Relaxed structures: AgSn on amorphous HfO2

The learned potential PET-MAD made the oxide and the electrode by melting and quenching. DFT then relaxed the atoms toward forces of 0.1 eV/Å.

A periodic stack of oxide and electrode (Ag28Hf42O84Sn27), relaxed in r2SCAN:
181
Lattice="10.5 0 0 0 10.5 0 0 0 27.5259" pbc="T T T"
O 8.912 3.126 0.029
Hf 5.46 0.276 0.138
Hf 4.01 5.803 0.054
O 6.926 9.322 0.692
O 1.358 2.415 0.84
Hf 7.06 7.161 0.775
O 0.191 7.717 1.132
O 5.756 5.702 1.271
O 0.481 4.783 1.495
O 4.501 9.736 1.542
O 9.018 0.8 1.559
O 3.411 4.673 1.669
O 3.482 7.19 1.708
O 1.805 10.148 1.757
O 6.032 1.263 1.954
Hf 10.26 9.58 2.036
O 8.495 6.494 2.202
Hf 1.934 3.55 2.47
Hf 10.478 6.283 2.697
O 6.222 7.691 2.678
Hf 3.204 8.998 2.827
Hf 6.626 9.771 2.77
O 8.53 8.884 2.867
Hf 4.755 6.02 2.968
O 2.92 1.947 3.286
Hf 8.94 1.951 3.306
Hf 4.876 1.927 3.474
O 0.338 2.706 3.481
O 0.911 8.02 3.462
O 5.006 3.988 3.638
O 10.226 0.192 3.774
O 1.653 5.112 3.906
O 4.9 10.357 3.946
O 7.916 3.506 3.965
O 7.579 0.658 4.119
Hf 7.881 7.271 4.13
O 3.945 7.537 4.207
O 9.387 5.833 4.445
O 2.27 9.938 4.561
O 6.196 6.076 4.713
Hf 1.22 1.268 4.857
O 6.883 8.928 4.924
O 5.432 2.056 5.442
O 9.433 8.351 5.425
Hf 0.98 8.575 5.416
O 9.551 1.975 5.467
Hf 5.836 4.164 5.512
Hf 9.12 4.051 5.589
Hf 8.88 10.34 5.615
O 2.112 2.787 5.79
Hf 1.986 4.737 5.835
Hf 5.812 10.402 5.863
Hf 4.201 7.249 6.144
O 4.093 5.085 6.17
O 2.194 7.136 6.273
O 0.408 10.359 6.27
O 7.488 4.281 6.604
O 0.224 4.7 6.611
O 4.601 9.098 6.701
O 7.459 0.154 6.914
Sn 5.918 6.59 8.733
Sn 0.251 1.017 9.753
Sn 4.577 9.057 9.918
Sn 9.666 4 9.996
Sn 3.21 6.035 10.048
Sn 9.528 7.013 10.109
Sn 1.498 8.509 10.065
Ag 2.97 0.739 10.179
Ag 7.211 8.427 10.235
Sn 6.555 4.744 10.928
Sn 2.067 3.3 11.005
Sn 5.037 2.275 11.082
Sn 8.045 1.913 11.37
Ag 9.171 9.883 11.412
Ag 5.131 7.069 11.991
Ag 6.293 10.382 12.13
Ag 1.23 0.004 12.371
Ag 9.132 5.067 12.567
Ag 2.495 6.76 12.649
Ag 10.434 2.478 12.762
Sn 3.676 9.397 12.93
Ag 4.055 4.318 12.996
Sn 10.454 7.742 12.987
Sn 7.532 8.104 13.156
Ag 6.612 5.418 13.668
Ag 2.451 2.081 13.927
Ag 1.021 4.852 14.03
Ag 5.21 1.466 14.219
Ag 8.078 2.803 14.224
Ag 7.742 0.051 14.778
Ag 4.163 6.457 15.026
Sn 0.129 0.125 15.079
Ag 5.398 9.018 15.098
Ag 1.541 7.405 15.295
Ag 5.785 3.806 15.706
Sn 9.076 5.222 15.718
Ag 9.181 8.165 15.713
Ag 3 4.03 15.775
Ag 0.335 2.859 15.898
Ag 6.658 6.674 16.194
Sn 4.412 1.37 17.135
Sn 7.623 1.836 17.07
Sn 3.448 8.826 17.328
Sn 6.395 9.589 17.637
Ag 2.652 6.056 17.655
Sn 1.301 0.632 17.826
Ag 9.144 10.194 17.792
Sn 0.646 8.123 17.888
Sn 4.628 4.227 18.224
Ag 2.093 3.171 18.366
Sn 7.688 4.444 18.358
Sn 8.211 7.408 18.431
Ag 9.857 2.438 18.637
Sn 0.203 5.146 18.619
Sn 5.113 7.023 19.088
O 5.961 1.839 20.115
O 8.585 0.052 20.662
Hf 4.519 2.827 21.031
O 0.301 5.364 20.959
O 5.859 9.257 21.105
O 5.081 6.756 21.229
O 7.85 6.982 21.225
Hf 6.745 0.483 21.288
O 2.713 1.991 21.405
Hf 1.337 3.644 21.435
O 3.185 4.497 21.355
Hf 10.226 0.146 21.683
O 1.67 9.958 21.89
O 0.028 2.125 21.969
Hf 9.423 6.284 22.137
O 5.597 4.095 22.241
O 10.057 8.516 22.348
O 4.952 1.129 22.447
Hf 6.48 7.887 22.364
O 8.807 4.468 22.74
Hf 4.199 5.684 22.683
O 7.449 1.673 22.81
Hf 3.133 0.574 22.894
O 2.449 6.564 23.138
Hf 1.481 8.308 23.154
Hf 7.168 3.567 23.339
O 1.218 3.81 23.405
O 7.229 9.636 23.371
O 9.88 0.371 23.632
O 8.143 7.174 23.818
O 3.232 9.224 23.802
O 0.096 6.447 23.899
O 5.134 7.244 23.863
Hf 10.266 2.407 24.14
O 3.658 4.569 24.332
Hf 9.092 8.98 24.36
O 2.729 1.659 24.453
Hf 6.839 0.762 24.663
O 5.765 2.591 24.82
Hf 1.672 5.326 24.771
O 0.672 8.87 24.835
O 7.276 4.805 24.915
O 8.351 2.385 24.976
O 10.161 4.188 25.262
Hf 8.983 5.992 25.363
Hf 4.223 8.333 25.446
Hf 3.865 2.955 25.573
O 5.381 10.055 25.664
O 8.306 10.304 25.676
O 2.796 6.824 26.027
O 0.324 1.76 26.095
O 9.248 7.873 26.108
O 2.283 4.077 26.397
O 0.438 5.988 26.514
Hf 7.073 3.71 26.565
O 2.596 9.318 26.66
O 5.089 4.157 26.844
Hf 0.817 8.015 26.756
O 6.91 1.552 26.902
O 5.306 7.325 26.882
Hf 9.028 1.095 27.078
O 3.779 1.432 27.12
O 7.897 5.64 27.115
Hf 0.338 3.842 27.227
O 0.021 10.033 27.448
Hf 1.901 0.576 27.452

A periodic stack of oxide and electrode (Ag28Hf42O84Sn27), relaxed in r2SCAN:
181
Lattice="10.5 0 0 0 10.5 0 0 0 26.9498" pbc="T T T"
O 0.873 1.016 0.019
O 6.871 8.918 0.105
Hf 5.569 3.257 0.218
O 9.449 8.121 0.334
Hf 7.772 0.217 0.401
O 4.768 1.357 0.514
O 7.342 2.151 0.729
O 1.198 5.835 0.934
Hf 2.637 7.556 0.924
O 3.978 9.171 1.025
O 3.968 3.567 1.49
O 9.428 0.029 1.615
O 2.469 1.043 1.784
O 9.676 3.292 1.803
O 7.065 6.918 1.791
Hf 5.67 8.444 1.789
Hf 0.447 1.502 1.948
O 6.266 4.207 1.947
O 4.286 6.731 1.877
O 1.462 8.55 2.118
O 6.748 10.154 2.187
Hf 10.027 8.546 2.341
Hf 4.213 1.697 2.513
Hf 0.332 4.92 2.567
O 9.518 6.53 2.623
Hf 7.742 3.018 2.678
Hf 4.344 4.975 2.883
O 1.186 3.057 3.158
O 2.369 5.391 3.352
O 6.186 1.795 3.468
O 0.588 0.36 3.688
Hf 7.617 6.633 3.735
O 8.539 8.68 3.816
O 3.812 0.248 3.882
O 8.704 1.598 3.948
O 8.296 4.578 3.91
O 5.993 8.222 3.898
Hf 7.34 0.039 4.135
O 3.84 3.062 4.074
O 5.699 5.471 4.335
O 0.574 8.165 4.327
O 0.377 5.169 4.694
O 3.169 8.032 4.741
Hf 2.107 9.835 4.738
Hf 1.942 3.526 4.942
Hf 1.802 6.579 5.233
Hf 10.186 1.109 5.398
O 8.607 6.689 5.533
O 2.154 1.615 5.55
Hf 4.903 8.596 5.605
O 5.948 10.472 5.578
Hf 4.308 1.332 5.672
Hf 9.771 8.413 5.843
O 8.694 10.278 5.781
O 10.337 3.05 5.863
Hf 9.035 4.672 5.867
O 2.995 5.06 5.924
O 0.677 9.987 6.171
Hf 5.306 4.913 6.286
O 3.55 10.021 6.335
O 7.208 4.378 6.464
O 5.222 6.987 6.61
O 4.755 2.968 6.66
O 0.649 7.179 6.685
Ag 8.423 9.841 8.375
Sn 8.179 7.168 8.743
Sn 10.046 4.846 8.853
Ag 1.812 2.77 9.025
Sn 9.66 1.826 9.083
Sn 2.582 5.526 9.302
Sn 5.604 5.888 9.332
Ag 4.674 3.185 9.447
Sn 6.321 0.829 9.507
Sn 0.538 9.752 9.736
Sn 3.308 0.676 10.239
Ag 7.648 3.447 10.291
Ag 0.399 7.004 10.439
Ag 2.96 8.417 10.624
Sn 8.163 6.047 11.409
Sn 8.516 10.472 11.396
Ag 0.801 1.424 11.628
Ag 2.668 3.667 11.557
Ag 10.255 4.119 11.67
Ag 5.198 9.797 11.769
Ag 5.552 4.4 11.942
Sn 5.096 7.133 12.031
Ag 6.297 1.752 12.217
Sn 2.334 6.275 12.443
Ag 3.421 1.487 13.049
Ag 7.465 8.404 13.075
Ag 9.086 2.09 13.291
Sn 10.073 7.067 13.355
Sn 0.031 9.972 13.881
Ag 1.206 3.192 13.967
Ag 3.827 4.332 14.238
Ag 6.171 5.967 14.335
Sn 6.841 3.309 14.434
Ag 9.383 4.683 14.713
Ag 7.973 0.03 14.948
Sn 5.207 0.727 15.054
Ag 1.461 5.888 15.123
Ag 5.816 8.493 15.383
Sn 2.979 8.871 15.698
Sn 2.095 1.282 15.882
Sn 8.136 6.93 16.089
Sn 9.697 2.207 16.238
Ag 4.075 6.386 16.314
Ag 5.394 4 16.704
Sn 9.934 9.116 16.804
Ag 7.046 1.859 17.043
Sn 2.683 3.98 16.984
Ag 0.122 4.797 17.46
Sn 7.104 9.615 17.655
Sn 4.325 1.344 17.846
Sn 7.956 4.534 17.762
Sn 1.625 7.213 17.754
Ag 4.524 8.492 18.132
Ag 2.105 10.025 18.292
Sn 6.11 6.359 19.524
O 9.223 2.551 20.098
O 7.118 10.263 20.239
O 2.055 2.4 20.417
Hf 8.812 4.63 20.618
O 5.704 2.473 20.698
Hf 7.626 1.586 20.929
Hf 3.804 1.709 20.865
O 5.043 7.838 20.861
O 7.794 6.404 20.999
O 0.643 0.134 21.061
O 5.198 5.23 21.06
O 2.363 5.857 21.201
Hf 0.361 2.128 21.377
O 0.096 4.371 21.375
O 4.005 10.389 21.457
Hf 5.798 9.605 21.551
O 10.126 7.462 21.731
O 7.653 3.642 21.832
Hf 3.942 6.577 22.021
O 9.063 1.322 22.42
Hf 5.687 3.783 22.393
Hf 0.825 5.956 22.416
Hf 0.504 9.226 22.353
O 6.556 0.789 22.583
O 4.007 2.557 22.686
O 2.141 7.958 22.685
Hf 8.252 7.272 22.862
O 6.583 8.589 23.12
O 1.18 2.349 23.255
O 4.161 4.914 23.352
O 9.29 5.588 23.386
O 9.242 9.073 23.377
O 6.661 5.631 23.678
O 4.392 7.422 23.945
O 1.716 5.088 23.975
Hf 7.813 1.289 24.089
O 6.684 2.993 24.211
Hf 2.833 3.315 24.21
O 0.987 9.954 24.243
Hf 8.163 4.455 24.659
Hf 2.595 8.257 24.698
O 9.206 2.736 24.767
O 0.586 7.281 24.764
Hf 5.049 5.693 25.049
Hf 0.469 1.649 25.113
O 8.112 7.722 25.054
Hf 5.911 8.876 25.086
O 2.696 1.549 25.251
O 4.048 9.614 25.285
O 6.702 0.231 25.409
Hf 9.942 8.855 25.362
O 9.211 0.307 25.627
O 4.265 3.921 25.71
O 1.131 3.519 25.771
Hf 0.862 5.477 25.883
O 2.884 6.6 25.976
O 6.756 4.874 26.222
O 9.293 5.437 26.16
O 5.713 7.159 26.228
O 1.809 8.981 26.493
Hf 2.944 0.304 26.817
Hf 7.8 6.798 26.845

A periodic stack of oxide and electrode (Ag28Hf42O84Sn27), relaxed in r2SCAN:
181
Lattice="10.5 0 0 0 10.5 0 0 0 27.0456" pbc="T T T"
O 1.126 0.409 0.023
Hf 2.802 9.762 0.084
Hf 0.981 3.977 0.164
O 7.864 2.702 0.543
Hf 6.014 9.293 0.786
O 9.86 5.539 0.94
O 1.934 5.651 1.063
O 10.317 2.739 1.21
O 4.179 0.068 1.313
O 4.982 2.612 1.313
O 2.614 3.254 1.328
O 7.214 5.169 1.253
Hf 10.172 0.503 1.411
O 4.483 5.863 1.397
O 7.416 7.666 1.474
O 9.991 8.901 1.457
Hf 6.66 1.579 1.683
Hf 0.649 7.271 1.76
O 2.334 8.642 1.778
O 7.53 10.203 1.942
Hf 8.775 3.995 1.958
O 1.459 0.702 2.429
O 5.21 8.318 2.432
Hf 6.193 6.336 2.616
Hf 3.513 1.658 2.674
Hf 3.152 4.989 2.774
O 8.238 2.158 3.003
Hf 8.43 8.78 3.119
O 2.13 6.816 3.297
O 5.489 1.141 3.365
O 9.928 7.245 3.517
Hf 3.53 8.449 3.505
O 9.796 10.408 3.521
O 9.871 4.466 3.598
O 4.07 3.433 3.666
O 7.137 4.664 3.759
O 4.566 6.278 3.969
O 7.398 7.272 4.035
O 3.39 10.443 3.991
Hf 1.207 0.251 4.372
O 2.008 2.169 4.387
O 1.985 4.76 4.567
Hf 8.496 1.238 4.744
O 7.495 9.98 4.661
Hf 8.714 5.813 4.755
O 1.597 8.785 4.874
Hf 5.375 0.213 5.109
O 4.874 8.654 5.237
Hf 1.48 6.731 5.261
Hf 0.338 3.546 5.353
O 10.36 1.452 5.488
O 6.777 1.777 5.644
Hf 3.306 3.208 5.688
O 8.742 3.587 5.706
Hf 6.692 3.831 5.707
O 10.365 5.763 5.95
Hf 5.041 6.697 5.96
O 4.203 1.502 6.083
O 4.816 4.551 6.097
O 7.101 5.789 6.146
O 3.098 6.731 6.34
O 1.665 3.424 6.788
Sn 6.303 7.879 8.688
Sn 6.964 0.287 8.812
Sn 5.96 3.264 8.89
Ag 4.273 9.759 9.281
Sn 2.663 1.523 9.351
Sn 10.028 0.52 9.483
Sn 0.265 3.559 9.804
Sn 1.734 8.954 10.109
Sn 9.2 7.954 10.155
Ag 3.81 7.102 10.261
Sn 3.362 4.394 10.36
Ag 1.058 6.278 10.455
Sn 6.377 5.667 10.58
Ag 5.175 1.46 10.868
Sn 7.929 2.598 10.955
Ag 9.068 5.331 11.359
Sn 5.705 8.928 11.587
Ag 8.117 10.4 11.604
Sn 1.188 1.554 11.973
Ag 1.033 4.342 12.49
Ag 0.122 9.581 12.523
Ag 3.532 0.007 12.588
Ag 2.327 7.755 12.723
Ag 8.357 7.811 12.844
Ag 4.853 6.219 12.868
Sn 3.803 2.94 13.102
Ag 6.864 4.245 13.149
Ag 6.369 1.382 13.428
Ag 9.066 2.365 13.52
Ag 9.437 5.307 14.143
Sn 1.998 5.723 14.791
Ag 6.915 6.565 14.837
Ag 10.478 7.902 14.786
Ag 0.831 3.17 15.04
Sn 2.297 9.575 15.084
Ag 4.684 4.636 15.223
Sn 5.185 10.091 15.266
Ag 4.23 7.412 15.352
Sn 7.977 9.306 15.353
Sn 10.306 0.582 15.532
Sn 5.975 2.373 16.347
Sn 8.737 3.441 16.352
Sn 2.886 1.923 16.509
Sn 9.122 6.417 16.861
Ag 1.673 7.517 17.069
Sn 5.994 5.98 17.389
Sn 1.524 4.704 17.494
Ag 9.909 9.037 17.747
Sn 8.148 0.787 17.885
Ag 0.321 2.061 17.914
Ag 7.049 8.594 17.975
Ag 5.029 0.294 18.119
Ag 4.218 3.89 18.053
Sn 4.098 8.183 18.258
Ag 2.029 10.243 18.336
O 4.171 3.991 20.399
O 0.96 6.334 20.425
O 4.016 7.533 20.413
O 0.841 9.76 20.59
O 1.192 2.619 20.681
O 9.293 4.296 20.883
O 6.55 5.837 20.857
O 6.519 2.366 21.093
Hf 0.731 4.488 21.178
O 9.05 7.989 21.337
Hf 4.417 5.733 21.364
Hf 0.538 7.932 21.414
Hf 0.528 0.965 21.535
O 3.628 0.568 21.639
Hf 7.514 4.147 21.62
O 6.342 9.507 21.567
Hf 4.535 2.513 21.733
O 9.103 1 21.801
Hf 4.216 9.074 21.767
Hf 7.27 7.528 21.905
Hf 7.173 0.793 22.367
O 2.672 5.231 22.364
O 2.306 8.529 22.556
O 5.393 4.367 22.721
O 5.177 7.236 22.711
O 7.934 5.693 23.064
O 0.385 4.242 23.17
O 5.421 1.41 23.253
O 0.257 7.024 23.314
O 1.345 1.047 23.361
O 3.292 2.784 23.412
O 7.631 3.081 23.482
O 7.31 8.246 23.789
O 4.564 9.515 23.763
Hf 3.474 0.75 23.947
Hf 2.241 4.342 24.131
O 7.752 0.361 24.275
Hf 9.687 5.55 24.315
Hf 6.48 4.504 24.442
O 10.419 9.512 24.449
Hf 1.599 8.109 24.465
O 3.373 7.01 24.748
Hf 5.394 7.939 24.672
Hf 8.585 9.196 25.139
O 2.339 9.885 25.066
Hf 0.441 0.964 25.228
O 9.666 2.441 25.273
O 0.85 5.225 25.499
O 8.232 4.803 25.587
O 5.996 6.154 25.622
O 9.231 7.218 25.583
Hf 7.777 1.904 25.691
O 1.798 2.745 25.74
O 5.889 3.077 25.663
O 3.864 1.052 25.903
O 3.505 4.671 25.857
O 6.943 8.449 26.224
O 9.149 0.261 26.492
Hf 4.069 2.843 26.629
O 1.714 7.81 26.59
O 4.429 8.392 26.661
Hf 7.775 6.442 26.791
Hf 3.36 6.515 26.773
O 6.459 0.608 26.921

A periodic stack of oxide and electrode (Ag28Hf42O84Sn27), relaxed in r2SCAN:
181
Lattice="10.5 0 0 0 10.5 0 0 0 26.9547" pbc="T T T"
O 9.408 0.445 0.057
O 8.889 8.437 0.07
Hf 5.375 4.639 0.209
O 4.614 0.685 0.295
Hf 2.963 7.329 0.267
Hf 2.996 2.198 0.471
O 1.064 1.559 0.737
Hf 7.171 7.355 0.703
O 8.887 6.11 1.044
O 8.831 3.024 1.137
O 7.055 10.432 1.067
O 1.192 6.677 1.327
O 2.975 9.11 1.424
Hf 6.952 2.021 1.629
O 3.749 5.885 1.581
O 5.085 3.119 1.664
O 5.421 7.976 1.709
O 6.527 5.568 1.822
O 0.517 9.682 1.781
Hf 4.889 9.989 1.864
O 2.551 3.639 1.974
Hf 9.021 9.782 1.977
O 3.179 1.159 2.397
Hf 8.675 4.665 2.367
O 7.899 8.145 2.533
Hf 1.832 5.444 2.758
O 8.516 0.935 2.932
O 0.082 4.197 2.927
O 5.718 1.052 3.057
O 7.343 3.328 3.121
Hf 5.07 6.23 3.122
Hf 1.976 10.199 3.121
Hf 3.954 2.923 3.407
O 4.109 9.69 3.783
O 0.864 1.136 4.085
O 3.204 6.511 4.054
O 9.532 9.269 4.084
O 5.275 4.468 4.212
O 8.282 5.564 4.232
O 2.412 4.059 4.448
O 0.668 6.231 4.425
Hf 0.577 3.025 4.512
Hf 7.638 8.041 4.483
O 5.694 7.455 4.616
O 1.874 9.031 4.874
Hf 8.708 0.751 4.96
O 9.149 2.792 4.992
O 7.144 9.86 4.995
Hf 5.343 0.525 5.095
O 4.01 1.934 5.106
Hf 7.09 3.738 5.096
Hf 3.834 8.313 5.366
O 6.901 1.81 5.622
Hf 0.06 8.719 5.759
Hf 2.058 5.691 5.864
Hf 9.506 5.628 5.951
O 8.81 7.565 5.995
O 0.527 4.258 6.218
O 4.643 9.714 6.413
O 9.87 10.416 6.393
O 7.897 4.688 6.657
O 3.234 7.041 6.717
O 0.56 6.883 6.824
Sn 4.056 4.497 8.44
Ag 6.901 4.289 8.886
Sn 8.024 8.848 9.002
Ag 2.977 7.289 9.163
Sn 0.131 7.5 9.197
Sn 5.258 1.892 9.403
Sn 5.809 6.868 9.433
Ag 1.529 4.901 9.573
Sn 4.571 9.512 9.981
Sn 9.217 5.152 10.311
Sn 0.3 2.564 10.455
Ag 8.015 2.325 10.741
Ag 1.793 9.258 10.66
Ag 9.742 0.069 10.784
Ag 3.189 3.152 10.997
Ag 3.972 5.806 11.331
Ag 6.952 10.233 11.449
Ag 6.714 4.9 11.652
Sn 8.888 7.966 11.692
Sn 2.235 0.893 12.347
Sn 5.683 2.252 12.301
Ag 5.972 7.62 12.284
Ag 9.707 3.725 12.734
Sn 2.971 7.849 13.055
Ag 0.256 9.597 13.237
Ag 8.666 1.184 13.292
Sn 2.189 4.69 13.407
Ag 4.827 10.132 13.409
Ag 8.137 6.168 13.786
Ag 7.741 9.061 14.05
Sn 5.041 5.232 14.158
Ag 3.762 2.169 14.374
Ag 7.187 3.449 14.399
Sn 0.358 7.013 14.393
Ag 0.769 1.954 14.726
Ag 2.417 10.013 15.055
Sn 9.692 4.267 15.37
Sn 5.336 8.067 15.412
Sn 6.625 0.693 15.571
Ag 9.521 10.475 15.785
Ag 2.759 6.781 15.94
Ag 7.043 5.628 16.379
Sn 2.582 3.405 16.637
Sn 8.19 8.188 16.87
Ag 0.633 8.497 16.866
Ag 4.112 1.028 17.043
Sn 5.908 3.22 17.144
Sn 1.247 0.774 17.451
Sn 8.778 2.153 17.457
Sn 10.152 5.988 17.521
Ag 3.248 8.945 17.706
Sn 5.021 6.581 18.159
Sn 5.928 9.524 18.212
Ag 2.444 5.608 18.44
Sn 0.585 3.349 18.911
O 8.681 1.261 19.469
O 10.451 8.885 19.931
Hf 10.19 0.216 20.384
O 5.419 2.147 20.75
Hf 7.322 1.959 20.906
O 7.693 3.855 20.896
O 1.54 6.044 20.924
O 3.584 8.199 21.046
Hf 10.369 7.255 21.11
O 5.592 5.875 21.172
O 8.267 7.508 21.323
O 6.069 9.856 21.337
O 3.18 4.199 21.404
Hf 3.7 6.277 21.444
O 3.076 0.872 21.642
O 8.649 0.066 21.668
Hf 1.168 4.188 21.915
Hf 7.437 5.599 21.901
O 9.69 5.474 22.026
Hf 4.191 9.737 22.068
O 0.527 0.775 22.163
Hf 4.174 2.613 22.189
Hf 7.347 8.939 22.52
O 0.515 8.116 22.659
O 7.465 1.898 22.927
O 10.222 3.133 23.008
Hf 9.39 1.186 23.387
O 2.359 2.925 23.408
O 6.794 7.072 23.357
O 3.577 6.629 23.474
Hf 2.052 0.845 23.608
O 1.318 5.294 23.599
O 2.636 9.379 23.604
O 4.235 1.011 23.723
O 5.132 3.618 23.665
O 7.705 4.591 23.747
O 5.405 9.111 23.714
Hf 9.652 4.848 24.097
Hf 1.654 7.534 24.141
O 8.412 9.85 24.088
Hf 6.753 2.861 24.601
O 10.005 6.811 24.681
O 0.329 0.676 24.828
Hf 5.389 7.21 24.808
Hf 2.78 4.456 24.977
O 8.824 2.358 25.09
O 6.411 0.881 25.318
Hf 4.589 10.345 25.319
O 2.636 0.595 25.782
O 3.892 8.394 25.78
O 4.195 5.829 25.913
O 1.827 6.133 25.865
Hf 7.816 10.088 25.974
O 1.593 3.315 26.079
O 9.932 4.67 26.112
O 1.177 8.4 26.078
O 6.405 8.651 26.081
O 4.076 3.358 26.172
O 6.581 6.101 26.182
Hf 10.125 2.669 26.62
O 6.712 3.256 26.643
Hf 10.317 6.69 26.649
Hf 0.898 10.313 26.675

A periodic stack of oxide and electrode (Ag28Hf42O84Sn27), relaxed in r2SCAN:
181
Lattice="10.5 0 0 0 10.5 0 0 0 27.3943" pbc="T T T"
Hf 5.862 3.595 0.063
Hf 2.16 4.369 0.072
Hf 0.972 1.101 0.205
O 7.771 4.946 0.473
Hf 10.262 8.303 0.536
Hf 7.685 0.824 0.706
O 9.582 1.664 0.835
O 0.011 4.488 1.007
O 5.743 1.75 1.143
O 1.147 9.782 1.098
O 8.912 9.594 1.262
O 1.378 7.375 1.495
O 6.733 7.002 1.632
O 3.867 9.313 1.745
O 2.373 5.026 1.894
O 6.599 9.856 1.881
O 1.349 2.093 2.01
O 5.565 4.374 1.961
O 9.465 7.096 1.978
O 7.774 2.902 2.228
Hf 7.397 5.157 2.507
Hf 9.779 2.862 2.566
Hf 0.698 5.792 2.643
Hf 7.92 8.368 2.69
Hf 2.149 8.82 2.755
Hf 5.579 2.637 3.043
O 3.975 1.149 3.112
Hf 5.175 10.027 3.254
O 9.332 4.763 3.357
Hf 2.244 1.962 3.78
O 1.374 10.414 3.771
O 1.043 3.724 3.992
O 7.707 6.578 3.956
O 9.341 1.647 4.071
O 1.362 7.308 4.058
O 6.393 1.131 4.155
O 3.774 8.812 4.188
O 8.998 9.19 4.242
O 3.973 3.28 4.275
O 6.883 3.957 4.418
O 6.397 8.745 4.359
Hf 10.285 0.111 5.08
Hf 8.527 5.407 5.352
O 1.16 1.704 5.601
Hf 7.549 2.139 5.554
O 0.045 5.635 5.704
O 5.107 5.905 5.716
Hf 4.671 7.816 5.743
Hf 0.751 3.673 6.017
Hf 4.536 4.056 5.999
Hf 7.711 8.903 5.956
O 9.052 3.496 6.084
Hf 1.081 7.401 6.089
O 8.373 0.354 6.252
O 0.207 9.1 6.349
O 2.615 4.109 6.545
O 8.352 7.067 6.503
O 5.916 2.691 6.59
O 2.923 7.656 6.611
O 5.955 8.768 6.892
Ag 8.959 6.526 8.692
Ag 10.014 3.726 9.003
Ag 4.904 1.785 9.178
Sn 1.252 5.961 9.152
Sn 7.312 3.879 9.299
Sn 2.85 10.262 9.607
Sn 4.505 4.762 9.762
Ag 3.592 7.446 9.76
Sn 1.923 2.815 9.875
Ag 5.585 9.483 9.904
Sn 10.475 0.163 10.407
Sn 7.566 1.098 10.583
Sn 8.095 8.474 10.665
Sn 8.885 5.625 11.349
Sn 1.12 7.923 11.331
Sn 5.679 6.947 11.618
Ag 9.979 2.594 11.677
Ag 1.005 4.923 11.87
Sn 4.839 0.973 11.989
Ag 2.051 1.056 12.233
Sn 6.611 3.8 12.245
Ag 3.68 8.925 12.23
Sn 3.564 3.737 12.463
Ag 9.375 9.273 13.006
Ag 6.494 9.434 13.247
Ag 2.855 6.457 13.274
Ag 8.19 1.382 13.458
Ag 9.306 4.301 13.876
Ag 10.478 6.845 13.903
Sn 1.347 9.462 14.373
Sn 0.7 1.975 14.468
Ag 5.364 7.102 14.462
Ag 4.149 10.113 14.74
Ag 7.947 7.909 15.282
Sn 4.447 4.625 15.502
Sn 1.49 5.125 15.732
Ag 9.58 10.324 15.743
Sn 6.749 0.348 15.806
Ag 8.827 2.559 15.944
Ag 2.884 7.694 15.877
Ag 3.842 1.951 16.277
Ag 0.08 7.719 16.636
Sn 8.8 5.275 16.691
Ag 5.398 8.425 17.022
Ag 6.36 2.933 17.183
Ag 0.81 2.29 17.448
Sn 2.875 10.191 17.499
Sn 6.251 5.658 17.855
Sn 8.123 8.918 18.006
Sn 3.138 3.714 18.264
Ag 0.597 5.249 18.283
Ag 0.297 10.129 18.285
Sn 3.413 6.643 18.412
Sn 8.551 1.372 18.471
Sn 5.605 0.405 18.572
O 6.888 5.301 19.93
O 0.267 6.05 20.372
O 9.117 3.582 20.989
Hf 6.792 6.955 21.076
O 4.81 7.071 21.1
O 2.012 2.046 21.306
O 5.14 2.818 21.337
O 10.239 9.905 21.337
Hf 1.667 0.048 21.401
O 7.377 1.348 21.361
Hf 7.202 3.515 21.373
O 8.591 7.902 21.372
O 1.904 8.429 21.354
O 3.749 10.109 21.504
Hf 0.271 4.426 21.569
Hf 0.054 7.616 21.601
O 6.453 9.286 21.574
Hf 5.526 0.669 21.943
O 2.319 4.794 22.145
Hf 3.736 8.176 22.231
Hf 3.373 3.069 22.302
Hf 8.32 9.928 22.275
O 6.987 5.549 22.454
O 10.431 5.959 22.939
O 1.578 0.199 23.411
O 4.25 1.515 23.389
O 7.233 3.244 23.38
O 0.47 3.473 23.369
O 6.664 0.294 23.644
O 9.161 0.887 23.564
O 0.059 8.332 23.572
O 2.521 7.258 23.848
O 4.442 5.441 23.914
O 4.701 8.648 23.944
O 8.132 8.644 23.96
Hf 1.755 5.149 24.172
Hf 0.275 1.716 24.307
Hf 6.35 4.951 24.3
O 2.751 3.284 24.35
Hf 9.43 7.071 24.819
Hf 1.438 9.085 24.795
Hf 7.543 1.793 24.867
O 6.349 7.03 24.896
Hf 6.459 9.19 24.975
O 9.312 2.655 25.277
O 5.719 3.026 25.318
Hf 4.189 6.952 25.276
Hf 3.971 1.985 25.395
O 8.103 5.337 25.401
O 0.11 5.337 25.533
O 0.492 0.193 25.789
O 5.105 0.289 25.786
O 2.678 5.663 26.025
O 0.39 7.911 26.012
O 2.97 8.59 26.089
O 7.607 0.097 26.219
O 0.991 2.913 26.544
O 5.425 5.404 26.487
Hf 9.378 4.109 26.64
O 8.571 7.697 26.602
O 5.496 8.305 26.737
O 2.877 0.859 26.807
O 7.563 2.611 26.862
Hf 6.913 6.683 27.034
O 3.819 3.278 27.141
Hf 4.077 9.759 27.188
